Relaxed structures from a DFT study of a single Rh adatom at a B step (with a triangular microfacet), with Zn in every second site of its edge, of Rh(111)

They can include metastable forms and reference structures, such as a clean host or a free molecule. Learned potentials proposed many of the starting structures, and made any amorphous part.

A clean slab (Rh94Zn2, net moment 3.2 μB), relaxed in r2SCAN+rVV10 with the first 48 atoms held:
96
Lattice="10.7147 0 0 0 12.564 0 0 0 24.8" pbc="T T F"
Rh 0 4.569 2
Rh 2.678 4.569 2
Rh 5.357 4.569 2
Rh 8.036 4.569 2
Rh 1.339 6.853 2.404
Rh 4.018 6.853 2.404
Rh 6.696 6.853 2.404
Rh 9.375 6.853 2.404
Rh 0 9.137 2.808
Rh 2.678 9.137 2.808
Rh 5.357 9.137 2.808
Rh 8.036 9.137 2.808
Rh 1.339 11.422 3.212
Rh 4.018 11.422 3.212
Rh 6.696 11.422 3.212
Rh 9.375 11.422 3.212
Rh 0 1.142 3.615
Rh 2.678 1.142 3.615
Rh 5.357 1.142 3.615
Rh 8.036 1.142 3.615
Rh 1.339 3.427 4.019
Rh 4.018 3.427 4.019
Rh 6.696 3.427 4.019
Rh 9.375 3.427 4.019
Rh 0 5.711 4.423
Rh 2.678 5.711 4.423
Rh 5.357 5.711 4.423
Rh 8.036 5.711 4.423
Rh 1.339 7.995 4.827
Rh 4.018 7.995 4.827
Rh 6.696 7.995 4.827
Rh 9.375 7.995 4.827
Rh 0 10.28 5.231
Rh 2.678 10.28 5.231
Rh 5.357 10.28 5.231
Rh 8.036 10.28 5.231
Rh 1.339 0 5.634
Rh 4.018 0 5.634
Rh 6.696 0 5.634
Rh 9.375 0 5.634
Rh 0 2.284 6.038
Rh 2.678 2.284 6.038
Rh 5.357 2.284 6.038
Rh 8.036 2.284 6.038
Rh 1.339 4.569 6.442
Rh 4.018 4.569 6.442
Rh 6.696 4.569 6.442
Rh 9.375 4.569 6.442
Rh -0.001 6.846 6.82
Rh 2.679 6.846 6.82
Rh 5.356 6.846 6.82
Rh 8.036 6.846 6.82
Rh 1.339 9.128 7.23
Rh 4.018 9.122 7.243
Rh 6.696 9.128 7.23
Rh 9.375 9.122 7.243
Rh 2.68 11.411 7.627
Rh 5.355 11.411 7.627
Rh 8.037 11.411 7.627
Rh 10.713 11.411 7.627
Rh 1.339 1.122 8.037
Rh 4.018 1.13 8.044
Rh 6.696 1.122 8.037
Rh 9.375 1.13 8.044
Rh 2.679 3.409 8.426
Rh 5.356 3.409 8.426
Rh 8.037 3.409 8.426
Rh 10.713 3.409 8.426
Rh 1.339 5.724 8.841
Rh 4.018 5.707 8.822
Rh 6.696 5.724 8.841
Rh 9.375 5.707 8.822
Rh 0.004 8.022 9.285
Rh 2.674 8.022 9.285
Rh 5.361 8.022 9.285
Rh 8.031 8.022 9.285
Rh 1.339 10.306 9.638
Rh 4.018 10.281 9.622
Rh 6.696 10.306 9.638
Rh 9.375 10.281 9.622
Rh 0 0.001 10.028
Rh 2.678 0.001 10.028
Rh 5.358 0.001 10.028
Rh 8.035 0.001 10.028
Rh 1.339 2.28 10.424
Rh 4.018 2.289 10.422
Rh 6.696 2.28 10.424
Rh 9.375 2.289 10.422
Rh 0.009 4.531 10.808
Rh 2.669 4.531 10.808
Rh 5.367 4.531 10.808
Rh 8.026 4.531 10.808
Rh 1.339 6.782 11.172
Zn 4.018 6.798 11.203
Rh 6.696 6.782 11.172
Zn 9.375 6.798 11.203

A clean slab (Rh94Zn2), relaxed in PBEsol with the first 48 atoms held:
96
Lattice="10.692 0 0 0 12.5375 0 0 0 24.7477" pbc="T T F"
Rh 0 4.559 1.996
Rh 2.673 4.559 1.996
Rh 5.346 4.559 1.996
Rh 8.019 4.559 1.996
Rh 1.336 6.839 2.399
Rh 4.009 6.839 2.399
Rh 6.682 6.839 2.399
Rh 9.355 6.839 2.399
Rh 0 9.118 2.802
Rh 2.673 9.118 2.802
Rh 5.346 9.118 2.802
Rh 8.019 9.118 2.802
Rh 1.336 11.398 3.205
Rh 4.009 11.398 3.205
Rh 6.682 11.398 3.205
Rh 9.355 11.398 3.205
Rh 0 1.14 3.608
Rh 2.673 1.14 3.608
Rh 5.346 1.14 3.608
Rh 8.019 1.14 3.608
Rh 1.336 3.419 4.011
Rh 4.009 3.419 4.011
Rh 6.682 3.419 4.011
Rh 9.355 3.419 4.011
Rh 0 5.699 4.414
Rh 2.673 5.699 4.414
Rh 5.346 5.699 4.414
Rh 8.019 5.699 4.414
Rh 1.336 7.978 4.817
Rh 4.009 7.978 4.817
Rh 6.682 7.978 4.817
Rh 9.355 7.978 4.817
Rh 0 10.258 5.22
Rh 2.673 10.258 5.22
Rh 5.346 10.258 5.22
Rh 8.019 10.258 5.22
Rh 1.336 0 5.622
Rh 4.009 0 5.622
Rh 6.682 0 5.622
Rh 9.355 0 5.622
Rh 0 2.28 6.026
Rh 2.673 2.28 6.026
Rh 5.346 2.28 6.026
Rh 8.019 2.28 6.026
Rh 1.336 4.559 6.429
Rh 4.009 4.559 6.429
Rh 6.682 4.559 6.429
Rh 9.355 4.559 6.429
Rh 2.674 6.831 6.803
Rh 5.345 6.831 6.803
Rh 8.02 6.831 6.803
Rh 10.691 6.831 6.803
Rh 1.336 9.109 7.21
Rh 4.009 9.104 7.222
Rh 6.682 9.109 7.21
Rh 9.355 9.104 7.222
Rh 2.675 11.391 7.606
Rh 5.344 11.391 7.606
Rh 8.021 11.391 7.606
Rh 10.69 11.391 7.606
Rh 1.336 1.121 8.017
Rh 4.009 1.13 8.024
Rh 6.682 1.121 8.017
Rh 9.355 1.13 8.024
Rh 2.674 3.4 8.405
Rh 5.345 3.4 8.405
Rh 8.02 3.4 8.405
Rh 10.691 3.4 8.405
Rh 1.336 5.71 8.82
Rh 4.009 5.695 8.803
Rh 6.682 5.71 8.82
Rh 9.355 5.695 8.803
Rh 0.004 8.006 9.258
Rh 2.669 8.006 9.258
Rh 5.35 8.006 9.258
Rh 8.015 8.006 9.258
Rh 1.336 10.284 9.606
Rh 4.009 10.262 9.591
Rh 6.682 10.284 9.606
Rh 9.355 10.262 9.591
Rh 0.001 0.003 9.998
Rh 2.672 0.003 9.998
Rh 5.347 0.003 9.998
Rh 8.018 0.003 9.998
Rh 1.336 2.271 10.392
Rh 4.009 2.289 10.393
Rh 6.682 2.271 10.392
Rh 9.355 2.289 10.393
Rh 0.012 4.518 10.775
Rh 2.661 4.518 10.775
Rh 5.358 4.518 10.775
Rh 8.007 4.518 10.775
Rh 1.336 6.761 11.135
Rh 6.682 6.761 11.135
Zn 4.009 6.78 11.184
Zn 9.355 6.78 11.184

A clean slab (Rh94Zn2), relaxed in RPBE with the first 48 atoms held:
96
Lattice="10.9002 0 0 0 12.7817 0 0 0 25.2295" pbc="T T F"
Rh 0 4.648 2.035
Rh 2.725 4.648 2.035
Rh 5.45 4.648 2.035
Rh 8.175 4.648 2.035
Rh 1.362 6.972 2.445
Rh 4.087 6.972 2.445
Rh 6.812 6.972 2.445
Rh 9.537 6.972 2.445
Rh 0 9.296 2.856
Rh 2.725 9.296 2.856
Rh 5.45 9.296 2.856
Rh 8.175 9.296 2.856
Rh 1.362 11.62 3.267
Rh 4.087 11.62 3.267
Rh 6.812 11.62 3.267
Rh 9.537 11.62 3.267
Rh 0 1.162 3.678
Rh 2.725 1.162 3.678
Rh 5.45 1.162 3.678
Rh 8.175 1.162 3.678
Rh 1.362 3.486 4.089
Rh 4.087 3.486 4.089
Rh 6.812 3.486 4.089
Rh 9.537 3.486 4.089
Rh 0 5.81 4.5
Rh 2.725 5.81 4.5
Rh 5.45 5.81 4.5
Rh 8.175 5.81 4.5
Rh 1.362 8.134 4.91
Rh 4.087 8.134 4.91
Rh 6.812 8.134 4.91
Rh 9.537 8.134 4.91
Rh 0 10.458 5.321
Rh 2.725 10.458 5.321
Rh 5.45 10.458 5.321
Rh 8.175 10.458 5.321
Rh 1.362 0 5.732
Rh 4.087 0 5.732
Rh 6.812 0 5.732
Rh 9.537 0 5.732
Rh 0 2.324 6.143
Rh 2.725 2.324 6.143
Rh 5.45 2.324 6.143
Rh 8.175 2.324 6.143
Rh 1.362 4.648 6.554
Rh 4.087 4.648 6.554
Rh 6.812 4.648 6.554
Rh 9.537 4.648 6.554
Rh 2.726 6.962 6.931
Rh 5.449 6.962 6.931
Rh 8.176 6.962 6.931
Rh 10.899 6.962 6.931
Rh 1.362 9.284 7.345
Rh 6.812 9.284 7.345
Rh 4.087 9.279 7.36
Rh 9.537 9.279 7.36
Rh 2.727 11.612 7.748
Rh 5.448 11.612 7.748
Rh 8.177 11.612 7.748
Rh 10.898 11.612 7.748
Rh 1.362 1.142 8.17
Rh 6.812 1.142 8.17
Rh 4.087 1.151 8.178
Rh 9.537 1.151 8.178
Rh 2.726 3.466 8.566
Rh 5.449 3.466 8.566
Rh 8.176 3.466 8.566
Rh 10.899 3.466 8.566
Rh 1.362 5.824 8.993
Rh 4.087 5.807 8.973
Rh 6.812 5.824 8.993
Rh 9.537 5.807 8.973
Rh 0.004 8.162 9.436
Rh 2.72 8.162 9.436
Rh 5.454 8.162 9.436
Rh 8.17 8.162 9.436
Rh 1.362 10.486 9.787
Rh 4.087 10.461 9.773
Rh 6.812 10.486 9.787
Rh 9.537 10.461 9.773
Rh 0.001 0.001 10.19
Rh 2.724 0.001 10.19
Rh 5.451 0.001 10.19
Rh 8.174 0.001 10.19
Rh 1.362 2.314 10.593
Rh 4.087 2.335 10.594
Rh 6.812 2.314 10.593
Rh 9.537 2.335 10.594
Rh 0.012 4.603 10.985
Rh 2.712 4.603 10.985
Rh 5.462 4.603 10.985
Rh 8.163 4.603 10.985
Rh 1.362 6.894 11.358
Zn 4.087 6.918 11.419
Rh 6.812 6.894 11.358
Zn 9.537 6.918 11.419
